Relaxed structures from a DFT study of B2H6 adsorbed on Ru(0001), with a quarter layer of O in hcp hollows (2×2)

They can include metastable forms and reference structures, such as a clean host or a free molecule. Learned potentials proposed many of the starting structures, and made any amorphous part.

A slab (B2H6O4Ru64), relaxed in r2SCAN+rVV10 with the first 32 atoms held:
76
Lattice="10.788 0 0 -5.394 9.3427 0 0 0 28" pbc="T T F"
Ru 0 1.557 5
Ru 2.697 1.557 5
Ru 5.394 1.557 5
Ru 8.091 1.557 5
Ru -1.349 3.893 5
Ru 1.349 3.893 5
Ru 4.045 3.893 5
Ru 6.743 3.893 5
Ru -2.697 6.229 5
Ru 0 6.229 5
Ru 2.697 6.229 5
Ru 5.394 6.229 5
Ru -4.045 8.564 5
Ru -1.349 8.564 5
Ru 1.349 8.564 5
Ru 4.045 8.564 5
Ru 1.349 0.779 7.126
Ru 4.045 0.779 7.126
Ru 6.743 0.779 7.126
Ru 9.44 0.779 7.126
Ru 0 3.114 7.126
Ru 2.697 3.114 7.126
Ru 5.394 3.114 7.126
Ru 8.091 3.114 7.126
Ru -1.349 5.45 7.126
Ru 1.349 5.45 7.126
Ru 4.045 5.45 7.126
Ru 6.743 5.45 7.126
Ru -2.697 7.786 7.126
Ru 0 7.786 7.126
Ru 2.697 7.786 7.126
Ru 5.394 7.786 7.126
Ru 0.01 1.555 9.215
Ru 5.4 1.554 9.215
Ru -2.69 6.226 9.215
Ru 2.704 6.222 9.213
Ru 2.704 1.527 9.271
Ru 8.096 1.528 9.268
Ru -1.32 3.903 9.273
Ru 1.322 3.907 9.267
Ru 4.073 3.901 9.275
Ru 6.717 3.908 9.268
Ru 0.007 6.2 9.273
Ru 5.399 6.2 9.274
Ru -4.018 8.576 9.276
Ru -1.373 8.58 9.269
Ru 1.377 8.574 9.268
Ru 4.022 8.578 9.267
Ru 2.699 3.12 11.329
Ru 8.09 3.115 11.263
Ru -0.001 7.788 11.264
Ru 5.394 7.787 11.266
Ru 1.431 0.723 11.362
Ru 3.978 0.728 11.358
Ru 6.831 0.727 11.358
Ru 9.359 0.733 11.356
Ru -0.015 3.201 11.355
Ru 5.409 3.202 11.354
Ru -1.265 5.404 11.361
Ru 1.268 5.419 11.356
Ru 4.137 5.41 11.358
Ru 6.668 5.408 11.362
Ru -2.696 7.873 11.362
Ru 2.697 7.875 11.359
O 5.418 1.548 12.497
O -0.009 1.552 12.481
O -2.69 6.226 12.495
O 2.706 6.232 12.492
H 2.496 3.596 13.024
B 2.735 2.717 13.899
H 3.959 2.289 13.973
H 1.941 1.884 14.175
H 4.767 4.045 14.629
H 2.791 3.579 14.903
B 4.041 3.167 14.965
H 4.175 2.559 15.976

A slab (B2H6O4Ru64), relaxed in r2SCAN+rVV10 with the first 32 atoms held:
76
Lattice="10.788 0 0 -5.394 9.3427 0 0 0 28" pbc="T T F"
Ru 0 1.557 5
Ru 2.697 1.557 5
Ru 5.394 1.557 5
Ru 8.091 1.557 5
Ru -1.349 3.893 5
Ru 1.349 3.893 5
Ru 4.045 3.893 5
Ru 6.743 3.893 5
Ru -2.697 6.229 5
Ru 0 6.229 5
Ru 2.697 6.229 5
Ru 5.394 6.229 5
Ru -4.045 8.564 5
Ru -1.349 8.564 5
Ru 1.349 8.564 5
Ru 4.045 8.564 5
Ru 1.349 0.779 7.126
Ru 4.045 0.779 7.126
Ru 6.743 0.779 7.126
Ru 9.44 0.779 7.126
Ru 0 3.114 7.126
Ru 2.697 3.114 7.126
Ru 5.394 3.114 7.126
Ru 8.091 3.114 7.126
Ru -1.349 5.45 7.126
Ru 1.349 5.45 7.126
Ru 4.045 5.45 7.126
Ru 6.743 5.45 7.126
Ru -2.697 7.786 7.126
Ru 0 7.786 7.126
Ru 2.697 7.786 7.126
Ru 5.394 7.786 7.126
Ru 0.008 1.555 9.215
Ru 5.399 1.555 9.214
Ru -2.69 6.226 9.216
Ru 2.703 6.223 9.214
Ru 2.699 1.527 9.271
Ru 8.095 1.528 9.268
Ru -1.32 3.904 9.271
Ru 1.324 3.904 9.272
Ru 4.075 3.903 9.271
Ru 6.718 3.908 9.27
Ru 0.006 6.2 9.274
Ru 5.398 6.2 9.274
Ru -4.018 8.576 9.272
Ru -1.373 8.58 9.272
Ru 1.376 8.574 9.269
Ru 4.02 8.578 9.265
Ru 2.695 3.121 11.329
Ru 8.091 3.115 11.263
Ru 0 7.788 11.266
Ru 5.394 7.788 11.264
Ru 1.424 0.723 11.36
Ru 3.972 0.728 11.36
Ru 6.831 0.728 11.357
Ru 9.359 0.732 11.357
Ru -0.014 3.201 11.355
Ru 5.411 3.204 11.354
Ru -1.264 5.403 11.362
Ru 1.267 5.415 11.356
Ru 4.137 5.415 11.357
Ru 6.668 5.409 11.362
Ru -2.697 7.874 11.362
Ru 2.696 7.875 11.359
O -0.012 1.546 12.497
O 5.415 1.553 12.48
O -2.689 6.226 12.495
O 2.704 6.232 12.492
H 2.894 3.597 13.024
B 2.669 2.717 13.901
H 1.452 2.271 13.975
H 3.476 1.896 14.178
H 0.618 4.018 14.626
H 2.601 3.579 14.904
B 1.357 3.15 14.965
H 1.229 2.543 15.977

A slab (B2H6O4Ru64), relaxed in r2SCAN+rVV10 with the first 32 atoms held:
76
Lattice="10.788 0 0 -5.394 9.3427 0 0 0 28" pbc="T T F"
Ru 0 1.557 5
Ru 2.697 1.557 5
Ru 5.394 1.557 5
Ru 8.091 1.557 5
Ru -1.349 3.893 5
Ru 1.349 3.893 5
Ru 4.045 3.893 5
Ru 6.743 3.893 5
Ru -2.697 6.229 5
Ru 0 6.229 5
Ru 2.697 6.229 5
Ru 5.394 6.229 5
Ru -4.045 8.564 5
Ru -1.349 8.564 5
Ru 1.349 8.564 5
Ru 4.045 8.564 5
Ru 1.349 0.779 7.126
Ru 4.045 0.779 7.126
Ru 6.743 0.779 7.126
Ru 9.44 0.779 7.126
Ru 0 3.114 7.126
Ru 2.697 3.114 7.126
Ru 5.394 3.114 7.126
Ru 8.091 3.114 7.126
Ru -1.349 5.45 7.126
Ru 1.349 5.45 7.126
Ru 4.045 5.45 7.126
Ru 6.743 5.45 7.126
Ru -2.697 7.786 7.126
Ru 0 7.786 7.126
Ru 2.697 7.786 7.126
Ru 5.394 7.786 7.126
Ru 0.009 1.554 9.214
Ru 5.4 1.553 9.215
Ru -2.691 6.224 9.216
Ru 2.704 6.221 9.214
Ru 2.704 1.53 9.275
Ru 8.097 1.528 9.268
Ru -1.32 3.902 9.274
Ru 1.323 3.909 9.268
Ru 4.076 3.902 9.271
Ru 6.716 3.906 9.269
Ru 0.005 6.199 9.273
Ru 5.398 6.199 9.276
Ru -4.019 8.574 9.275
Ru -1.374 8.579 9.268
Ru 1.377 8.575 9.267
Ru 4.022 8.579 9.267
Ru 2.692 3.11 11.33
Ru 8.088 3.114 11.264
Ru -0.001 7.787 11.263
Ru 5.393 7.785 11.266
Ru 1.429 0.719 11.358
Ru 3.977 0.722 11.355
Ru 6.832 0.728 11.358
Ru 9.362 0.734 11.358
Ru -0.013 3.2 11.356
Ru 5.405 3.198 11.357
Ru -1.266 5.401 11.362
Ru 1.266 5.42 11.355
Ru 4.135 5.407 11.362
Ru 6.668 5.406 11.362
Ru -2.698 7.871 11.362
Ru 2.697 7.879 11.355
O 0.001 1.548 12.493
O 5.415 1.542 12.496
O -2.691 6.224 12.495
O 2.697 6.24 12.481
H 2.188 3.017 13.023
B 3.064 3.282 13.895
H 4.068 2.462 13.971
H 3.355 4.396 14.167
H 3.001 0.858 14.64
H 2.359 2.787 14.902
B 3.366 1.94 14.969
H 3.953 2.151 15.979

A slab (B2H6O4Ru64), relaxed in r2SCAN+rVV10 with the first 32 atoms held:
76
Lattice="10.788 0 0 -5.394 9.3427 0 0 0 28" pbc="T T F"
Ru 0 1.557 5
Ru 2.697 1.557 5
Ru 5.394 1.557 5
Ru 8.091 1.557 5
Ru -1.349 3.893 5
Ru 1.349 3.893 5
Ru 4.045 3.893 5
Ru 6.743 3.893 5
Ru -2.697 6.229 5
Ru 0 6.229 5
Ru 2.697 6.229 5
Ru 5.394 6.229 5
Ru -4.045 8.564 5
Ru -1.349 8.564 5
Ru 1.349 8.564 5
Ru 4.045 8.564 5
Ru 1.349 0.779 7.126
Ru 4.045 0.779 7.126
Ru 6.743 0.779 7.126
Ru 9.44 0.779 7.126
Ru 0 3.114 7.126
Ru 2.697 3.114 7.126
Ru 5.394 3.114 7.126
Ru 8.091 3.114 7.126
Ru -1.349 5.45 7.126
Ru 1.349 5.45 7.126
Ru 4.045 5.45 7.126
Ru 6.743 5.45 7.126
Ru -2.697 7.786 7.126
Ru 0 7.786 7.126
Ru 2.697 7.786 7.126
Ru 5.394 7.786 7.126
Ru 0.008 1.554 9.215
Ru 5.399 1.554 9.213
Ru -2.69 6.224 9.216
Ru 2.704 6.221 9.214
Ru 2.7 1.53 9.275
Ru 8.095 1.528 9.268
Ru -1.319 3.902 9.272
Ru 1.321 3.905 9.267
Ru 4.074 3.905 9.271
Ru 6.718 3.906 9.271
Ru 0.007 6.199 9.275
Ru 5.4 6.199 9.274
Ru -4.017 8.574 9.272
Ru -1.372 8.578 9.271
Ru 1.375 8.575 9.269
Ru 4.021 8.578 9.265
Ru 2.701 3.11 11.33
Ru 8.093 3.114 11.264
Ru 0.001 7.785 11.266
Ru 5.395 7.787 11.263
Ru 1.426 0.717 11.357
Ru 3.975 0.724 11.356
Ru 6.827 0.729 11.359
Ru 9.358 0.733 11.357
Ru -0.009 3.197 11.357
Ru 5.409 3.201 11.355
Ru -1.264 5.4 11.362
Ru 1.269 5.411 11.36
Ru 4.139 5.415 11.357
Ru 6.67 5.406 11.362
Ru -2.695 7.872 11.362
Ru 2.697 7.879 11.355
O -0.009 1.54 12.497
O 5.405 1.55 12.492
O -2.687 6.224 12.495
O 2.712 6.24 12.481
H 3.216 3.027 13.021
B 2.34 3.286 13.896
H 1.339 2.463 13.972
H 2.043 4.398 14.171
H 2.42 0.86 14.625
H 3.048 2.792 14.901
B 2.047 1.937 14.962
H 1.459 2.136 15.974

A slab (B2H6O4Ru64), relaxed in r2SCAN+rVV10 with the first 32 atoms held:
76
Lattice="10.788 0 0 -5.394 9.3427 0 0 0 28" pbc="T T F"
Ru 0 1.557 5
Ru 2.697 1.557 5
Ru 5.394 1.557 5
Ru 8.091 1.557 5
Ru -1.349 3.893 5
Ru 1.349 3.893 5
Ru 4.045 3.893 5
Ru 6.743 3.893 5
Ru -2.697 6.229 5
Ru 0 6.229 5
Ru 2.697 6.229 5
Ru 5.394 6.229 5
Ru -4.045 8.564 5
Ru -1.349 8.564 5
Ru 1.349 8.564 5
Ru 4.045 8.564 5
Ru 1.349 0.779 7.126
Ru 4.045 0.779 7.126
Ru 6.743 0.779 7.126
Ru 9.44 0.779 7.126
Ru 0 3.114 7.126
Ru 2.697 3.114 7.126
Ru 5.394 3.114 7.126
Ru 8.091 3.114 7.126
Ru -1.349 5.45 7.126
Ru 1.349 5.45 7.126
Ru 4.045 5.45 7.126
Ru 6.743 5.45 7.126
Ru -2.697 7.786 7.126
Ru 0 7.786 7.126
Ru 2.697 7.786 7.126
Ru 5.394 7.786 7.126
Ru 2.7 1.531 9.246
Ru -0.001 1.566 9.217
Ru 5.407 1.565 9.218
Ru -2.692 6.223 9.228
Ru 2.701 6.207 9.238
Ru -4.029 8.579 9.246
Ru -1.361 8.579 9.246
Ru 8.091 1.517 9.264
Ru -1.333 3.915 9.263
Ru 1.315 3.91 9.258
Ru 4.083 3.905 9.259
Ru 6.73 3.916 9.258
Ru 0.007 6.207 9.253
Ru 5.399 6.21 9.253
Ru 1.371 8.576 9.264
Ru 4.028 8.576 9.26
Ru 2.699 3.111 11.243
Ru 1.441 0.728 11.335
Ru 3.959 0.73 11.332
Ru 0.029 3.15 11.35
Ru 1.293 5.391 11.345
Ru 4.108 5.39 11.343
Ru 0 7.778 11.255
Ru 5.397 7.78 11.256
Ru -2.697 7.913 11.309
Ru 2.699 7.854 11.345
Ru 6.8 0.697 11.385
Ru 9.388 0.701 11.382
Ru 8.092 3.129 11.394
Ru 5.367 3.153 11.352
Ru -1.257 5.408 11.486
Ru 6.659 5.415 11.486
H 8.104 1.657 12.392
O 0.063 1.486 12.5
O 5.339 1.486 12.498
O 2.703 6.228 12.493
O -2.688 6.438 12.496
H 6.357 5.021 13.149
B -1.794 3.936 13.203
B 7.181 3.943 13.196
H -0.966 5.004 13.154
H 6.551 3.248 13.942
H -1.174 3.239 13.955
H 8.086 4.501 14.008

A slab (B2H6O4Ru64), relaxed in rev-vdW-DF2 with the first 32 atoms held:
76
Lattice="10.8452 0 0 -5.4226 9.3922 0 0 0 28.1484" pbc="T T F"
Ru 0 1.565 5.027
Ru 2.711 1.565 5.027
Ru 5.423 1.565 5.027
Ru 8.134 1.565 5.027
Ru -1.356 3.914 5.027
Ru 1.356 3.914 5.027
Ru 4.066 3.914 5.027
Ru 6.779 3.914 5.027
Ru -2.711 6.262 5.027
Ru 0 6.262 5.027
Ru 2.711 6.262 5.027
Ru 5.423 6.262 5.027
Ru -4.066 8.609 5.027
Ru -1.356 8.609 5.027
Ru 1.356 8.609 5.027
Ru 4.066 8.609 5.027
Ru 1.356 0.783 7.164
Ru 4.066 0.783 7.164
Ru 6.779 0.783 7.164
Ru 9.49 0.783 7.164
Ru 0 3.131 7.164
Ru 2.711 3.131 7.164
Ru 5.423 3.131 7.164
Ru 8.134 3.131 7.164
Ru -1.356 5.479 7.164
Ru 1.356 5.479 7.164
Ru 4.066 5.479 7.164
Ru 6.779 5.479 7.164
Ru -2.711 7.827 7.164
Ru 0 7.827 7.164
Ru 2.711 7.827 7.164
Ru 5.423 7.827 7.164
Ru 2.714 1.537 9.319
Ru 8.138 1.539 9.316
Ru 0.009 1.563 9.265
Ru 5.428 1.563 9.264
Ru -1.329 3.923 9.322
Ru 1.332 3.93 9.315
Ru 4.091 3.925 9.322
Ru 6.755 3.926 9.318
Ru 0.006 6.234 9.318
Ru 5.428 6.234 9.318
Ru -2.704 6.258 9.267
Ru 2.718 6.257 9.265
Ru -4.041 8.62 9.32
Ru -1.378 8.625 9.318
Ru 1.381 8.62 9.315
Ru 4.045 8.623 9.312
Ru 8.135 3.13 11.328
Ru 0.001 7.826 11.326
Ru 5.422 7.826 11.325
Ru 1.431 0.721 11.416
Ru 4.002 0.728 11.415
Ru 6.862 0.735 11.419
Ru 9.411 0.738 11.416
Ru 2.716 3.132 11.39
Ru -0.008 3.217 11.418
Ru 5.435 3.218 11.414
Ru -1.272 5.431 11.421
Ru 1.281 5.447 11.416
Ru 4.157 5.445 11.414
Ru 6.706 5.437 11.421
Ru -2.71 7.91 11.422
Ru 2.71 7.917 11.417
O -0.001 1.549 12.548
O 5.435 1.56 12.559
O -2.703 6.256 12.561
O 2.722 6.273 12.565
H 3.054 2.744 13.101
B 2.385 3.361 13.984
H 2.611 4.643 14.068
H 1.26 3.072 14.24
H 4.535 4.483 14.768
H 3.151 2.975 15
B 3.401 4.274 15.078
H 2.914 4.681 16.09

A slab (B2H6O4Ru64), relaxed in vdW-DF2 with the first 32 atoms held:
76
Lattice="11.1785 0 0 -5.5893 9.6809 0 0 0 29.0136" pbc="T T F"
Ru 0 1.613 5.181
Ru 2.795 1.613 5.181
Ru 5.589 1.613 5.181
Ru 8.384 1.613 5.181
Ru -1.398 4.034 5.181
Ru 1.398 4.034 5.181
Ru 4.191 4.034 5.181
Ru 6.987 4.034 5.181
Ru -2.795 6.455 5.181
Ru 0 6.455 5.181
Ru 2.795 6.455 5.181
Ru 5.589 6.455 5.181
Ru -4.191 8.874 5.181
Ru -1.398 8.874 5.181
Ru 1.398 8.874 5.181
Ru 4.191 8.874 5.181
Ru 1.398 0.807 7.384
Ru 4.191 0.807 7.384
Ru 6.987 0.807 7.384
Ru 9.782 0.807 7.384
Ru 0 3.227 7.384
Ru 2.795 3.227 7.384
Ru 5.589 3.227 7.384
Ru 8.384 3.227 7.384
Ru -1.398 5.647 7.384
Ru 1.398 5.647 7.384
Ru 4.191 5.647 7.384
Ru 6.987 5.647 7.384
Ru -2.795 8.068 7.384
Ru 0 8.068 7.384
Ru 2.795 8.068 7.384
Ru 5.589 8.068 7.384
Ru 0.007 1.611 9.542
Ru 5.595 1.611 9.542
Ru -2.789 6.451 9.542
Ru 2.8 6.451 9.542
Ru 2.799 1.58 9.613
Ru 8.388 1.58 9.608
Ru -1.366 4.047 9.61
Ru 4.222 4.046 9.612
Ru 6.957 4.05 9.605
Ru 1.368 4.051 9.608
Ru 0.004 6.42 9.608
Ru 5.594 6.421 9.608
Ru -4.161 8.888 9.61
Ru -1.426 8.893 9.606
Ru 1.429 8.887 9.608
Ru 4.163 8.891 9.604
Ru 2.794 3.229 11.707
Ru 8.383 3.227 11.668
Ru 0 8.068 11.667
Ru 5.587 8.068 11.667
Ru 1.488 0.739 11.773
Ru 4.11 0.746 11.771
Ru 7.084 0.75 11.78
Ru 9.69 0.755 11.777
Ru -0.012 3.33 11.771
Ru 5.601 3.33 11.769
Ru -1.302 5.593 11.778
Ru 1.304 5.608 11.768
Ru 4.296 5.603 11.768
Ru 6.9 5.599 11.777
Ru -2.795 8.166 11.777
Ru 2.793 8.169 11.78
O 0.008 1.609 12.896
O 5.592 1.614 12.902
O -2.788 6.449 12.906
O 2.802 6.445 12.911
H 2.947 3.08 13.684
B 2.522 3.476 14.751
H 2.67 4.764 14.828
H 1.453 3.134 15.108
H 4.67 4.741 15.266
H 3.437 3.145 15.623
B 3.615 4.459 15.713
H 3.253 4.811 16.78

A slab (B2H6O4Ru64), relaxed in RPBE with the first 32 atoms held:
76
Lattice="10.939 0 0 -5.4695 9.4735 0 0 0 28.392" pbc="T T F"
Ru 0 1.579 5.07
Ru 2.735 1.579 5.07
Ru 5.47 1.579 5.07
Ru 8.204 1.579 5.07
Ru -1.368 3.947 5.07
Ru 1.368 3.947 5.07
Ru 4.102 3.947 5.07
Ru 6.837 3.947 5.07
Ru -2.735 6.316 5.07
Ru 0 6.316 5.07
Ru 2.735 6.316 5.07
Ru 5.469 6.316 5.07
Ru -4.102 8.684 5.07
Ru -1.368 8.684 5.07
Ru 1.368 8.684 5.07
Ru 4.102 8.684 5.07
Ru 1.368 0.79 7.226
Ru 4.102 0.79 7.226
Ru 6.837 0.79 7.226
Ru 9.572 0.79 7.226
Ru 0 3.158 7.226
Ru 2.735 3.158 7.226
Ru 5.469 3.158 7.226
Ru 8.204 3.158 7.226
Ru -1.368 5.526 7.226
Ru 1.368 5.526 7.226
Ru 4.102 5.526 7.226
Ru 6.837 5.526 7.226
Ru -2.735 7.895 7.226
Ru 0 7.895 7.226
Ru 2.735 7.895 7.226
Ru 5.47 7.895 7.226
Ru 0.008 1.576 9.34
Ru 5.475 1.576 9.34
Ru -2.728 6.312 9.341
Ru 2.741 6.311 9.34
Ru 8.208 1.549 9.399
Ru 2.738 1.55 9.409
Ru -1.338 3.959 9.403
Ru 1.342 3.963 9.404
Ru 4.128 3.958 9.408
Ru 6.81 3.962 9.399
Ru 0.006 6.285 9.402
Ru 5.474 6.285 9.401
Ru -4.073 8.697 9.403
Ru -1.393 8.701 9.4
Ru 1.396 8.695 9.398
Ru 4.076 8.699 9.396
Ru 8.204 3.158 11.418
Ru 0 7.895 11.418
Ru 5.468 7.895 11.417
Ru 1.445 0.73 11.516
Ru 4.033 0.737 11.514
Ru 6.922 0.74 11.517
Ru 9.491 0.744 11.514
Ru -0.011 3.245 11.515
Ru 2.737 3.161 11.477
Ru 5.482 3.246 11.512
Ru -1.285 5.479 11.519
Ru 1.289 5.493 11.515
Ru 4.192 5.49 11.512
Ru 6.763 5.484 11.519
Ru -2.735 7.98 11.519
Ru 2.733 7.984 11.516
O -0.003 1.566 12.657
O 5.482 1.573 12.666
O -2.728 6.311 12.671
O 2.744 6.319 12.672
H 3.086 3.053 13.358
B 2.457 3.334 14.394
H 1.335 2.987 14.58
H 2.631 4.608 14.667
H 3.243 2.838 15.336
H 4.548 4.434 15.405
B 3.417 4.125 15.634
H 2.885 4.335 16.686

A slab (O4Ru64), relaxed in RPBE with the first 32 atoms held:
68
Lattice="10.939 0 0 -5.4695 9.4735 0 0 0 28.392" pbc="T T F"
Ru 0 1.579 5.07
Ru 2.735 1.579 5.07
Ru 5.47 1.579 5.07
Ru 8.204 1.579 5.07
Ru -1.368 3.947 5.07
Ru 1.368 3.947 5.07
Ru 4.102 3.947 5.07
Ru 6.837 3.947 5.07
Ru -2.735 6.316 5.07
Ru 0 6.316 5.07
Ru 2.735 6.316 5.07
Ru 5.469 6.316 5.07
Ru -4.102 8.684 5.07
Ru -1.368 8.684 5.07
Ru 1.368 8.684 5.07
Ru 4.102 8.684 5.07
Ru 1.368 0.79 7.226
Ru 4.102 0.79 7.226
Ru 6.837 0.79 7.226
Ru 9.572 0.79 7.226
Ru 0 3.158 7.226
Ru 2.735 3.158 7.226
Ru 5.469 3.158 7.226
Ru 8.204 3.158 7.226
Ru -1.368 5.526 7.226
Ru 1.368 5.526 7.226
Ru 4.102 5.526 7.226
Ru 6.837 5.526 7.226
Ru -2.735 7.895 7.226
Ru 0 7.895 7.226
Ru 2.735 7.895 7.226
Ru 5.47 7.895 7.226
Ru 0.006 1.575 9.342
Ru 5.476 1.575 9.341
Ru -2.729 6.312 9.341
Ru 2.741 6.312 9.342
Ru 2.739 1.548 9.403
Ru 8.209 1.548 9.403
Ru -1.338 3.958 9.402
Ru 1.34 3.963 9.399
Ru 4.131 3.959 9.403
Ru 6.81 3.963 9.399
Ru 0.004 6.285 9.402
Ru 5.474 6.285 9.402
Ru -4.073 8.696 9.402
Ru -1.395 8.7 9.399
Ru 1.396 8.696 9.403
Ru 4.075 8.7 9.399
Ru 2.733 3.159 11.42
Ru 8.203 3.159 11.42
Ru -0.001 7.895 11.42
Ru 5.468 7.895 11.42
Ru 1.452 0.741 11.521
Ru 4.025 0.746 11.52
Ru 6.921 0.741 11.521
Ru 9.495 0.746 11.52
Ru -0.001 3.246 11.52
Ru 5.468 3.245 11.52
Ru -1.283 5.478 11.521
Ru 1.29 5.483 11.52
Ru 4.186 5.477 11.521
Ru 6.76 5.483 11.52
Ru -2.736 7.983 11.52
Ru 2.734 7.983 11.52
O 0.007 1.575 12.667
O 5.476 1.575 12.667
O -2.728 6.312 12.667
O 2.741 6.312 12.667

A slab (B2H6O4Ru64), relaxed in rev-vdW-DF2 with the first 32 atoms held:
76
Lattice="10.8452 0 0 -5.4226 9.3922 0 0 0 28.1484" pbc="T T F"
Ru 0 1.565 5.027
Ru 2.711 1.565 5.027
Ru 5.423 1.565 5.027
Ru 8.134 1.565 5.027
Ru -1.356 3.914 5.027
Ru 1.356 3.914 5.027
Ru 4.066 3.914 5.027
Ru 6.779 3.914 5.027
Ru -2.711 6.262 5.027
Ru 0 6.262 5.027
Ru 2.711 6.262 5.027
Ru 5.423 6.262 5.027
Ru -4.066 8.609 5.027
Ru -1.356 8.609 5.027
Ru 1.356 8.609 5.027
Ru 4.066 8.609 5.027
Ru 1.356 0.783 7.164
Ru 4.066 0.783 7.164
Ru 6.779 0.783 7.164
Ru 9.49 0.783 7.164
Ru 0 3.131 7.164
Ru 2.711 3.131 7.164
Ru 5.423 3.131 7.164
Ru 8.134 3.131 7.164
Ru -1.356 5.479 7.164
Ru 1.356 5.479 7.164
Ru 4.066 5.479 7.164
Ru 6.779 5.479 7.164
Ru -2.711 7.827 7.164
Ru 0 7.827 7.164
Ru 2.711 7.827 7.164
Ru 5.423 7.827 7.164
Ru 2.714 1.543 9.294
Ru 8.134 1.528 9.311
Ru -0.001 1.574 9.266
Ru 5.435 1.573 9.266
Ru -1.341 3.934 9.312
Ru 1.325 3.93 9.305
Ru 4.102 3.925 9.306
Ru 6.766 3.935 9.307
Ru 0.006 6.243 9.303
Ru 2.715 6.243 9.284
Ru 5.427 6.246 9.303
Ru -2.707 6.257 9.281
Ru -4.053 8.623 9.294
Ru -1.367 8.624 9.294
Ru 1.376 8.62 9.313
Ru 4.051 8.621 9.309
Ru 2.713 3.129 11.306
Ru -0.001 7.821 11.319
Ru 5.425 7.823 11.32
Ru 1.446 0.735 11.395
Ru 3.982 0.737 11.393
Ru 6.832 0.704 11.443
Ru 9.442 0.709 11.441
Ru 0.029 3.168 11.407
Ru 5.394 3.171 11.409
Ru 1.301 5.424 11.405
Ru 4.128 5.421 11.403
Ru 2.712 7.894 11.407
Ru -2.711 7.956 11.37
Ru 8.134 3.148 11.452
Ru -1.265 5.436 11.536
Ru 6.696 5.445 11.535
H 8.147 1.656 12.457
O 0.063 1.5 12.568
O 5.368 1.499 12.566
O 2.718 6.262 12.561
O -2.702 6.469 12.558
H -0.98 5.021 13.224
H 6.399 5.04 13.219
B -1.808 3.958 13.274
B 7.221 3.966 13.265
H -1.195 3.25 14.03
H 6.595 3.261 14.015
H 8.128 4.533 14.077

A slab (B2H6O4Ru64), relaxed in vdW-DF2 with the first 32 atoms held:
76
Lattice="11.1785 0 0 -5.5893 9.6809 0 0 0 29.0136" pbc="T T F"
Ru 0 1.613 5.181
Ru 2.795 1.613 5.181
Ru 5.589 1.613 5.181
Ru 8.384 1.613 5.181
Ru -1.398 4.034 5.181
Ru 1.398 4.034 5.181
Ru 4.191 4.034 5.181
Ru 6.987 4.034 5.181
Ru -2.795 6.455 5.181
Ru 0 6.455 5.181
Ru 2.795 6.455 5.181
Ru 5.589 6.455 5.181
Ru -4.191 8.874 5.181
Ru -1.398 8.874 5.181
Ru 1.398 8.874 5.181
Ru 4.191 8.874 5.181
Ru 1.398 0.807 7.384
Ru 4.191 0.807 7.384
Ru 6.987 0.807 7.384
Ru 9.782 0.807 7.384
Ru 0 3.227 7.384
Ru 2.795 3.227 7.384
Ru 5.589 3.227 7.384
Ru 8.384 3.227 7.384
Ru -1.398 5.647 7.384
Ru 1.398 5.647 7.384
Ru 4.191 5.647 7.384
Ru 6.987 5.647 7.384
Ru -2.795 8.068 7.384
Ru 0 8.068 7.384
Ru 2.795 8.068 7.384
Ru 5.589 8.068 7.384
Ru -0.002 1.62 9.54
Ru 5.602 1.619 9.541
Ru 2.798 1.585 9.58
Ru 8.384 1.579 9.61
Ru -1.387 4.056 9.61
Ru 1.364 4.056 9.587
Ru 4.228 4.052 9.589
Ru 6.978 4.056 9.602
Ru -2.79 6.438 9.569
Ru 0.003 6.434 9.595
Ru 2.798 6.435 9.557
Ru 5.597 6.437 9.595
Ru -4.176 8.892 9.581
Ru -1.41 8.893 9.579
Ru 1.42 8.89 9.6
Ru 4.174 8.891 9.596
Ru 2.796 3.225 11.64
Ru 1.504 0.752 11.747
Ru 4.092 0.754 11.745
Ru 0.04 3.271 11.74
Ru 5.552 3.275 11.743
Ru 0.001 8.062 11.658
Ru 5.59 8.064 11.659
Ru -2.793 8.217 11.714
Ru 7.053 0.714 11.802
Ru 9.723 0.72 11.8
Ru 1.326 5.581 11.754
Ru 4.272 5.577 11.751
Ru 2.796 8.146 11.754
Ru 8.384 3.263 11.855
Ru -1.279 5.581 11.896
Ru 6.879 5.589 11.896
H 8.399 1.709 12.795
O 0.069 1.555 12.905
O 5.531 1.554 12.902
O 2.802 6.444 12.893
O -2.784 6.67 12.876
H -1.146 5.101 13.682
H 6.736 5.118 13.676
B -1.902 4.07 13.784
B 7.484 4.079 13.776
H 6.876 3.308 14.443
H -1.307 3.295 14.457
H 8.379 4.617 14.589
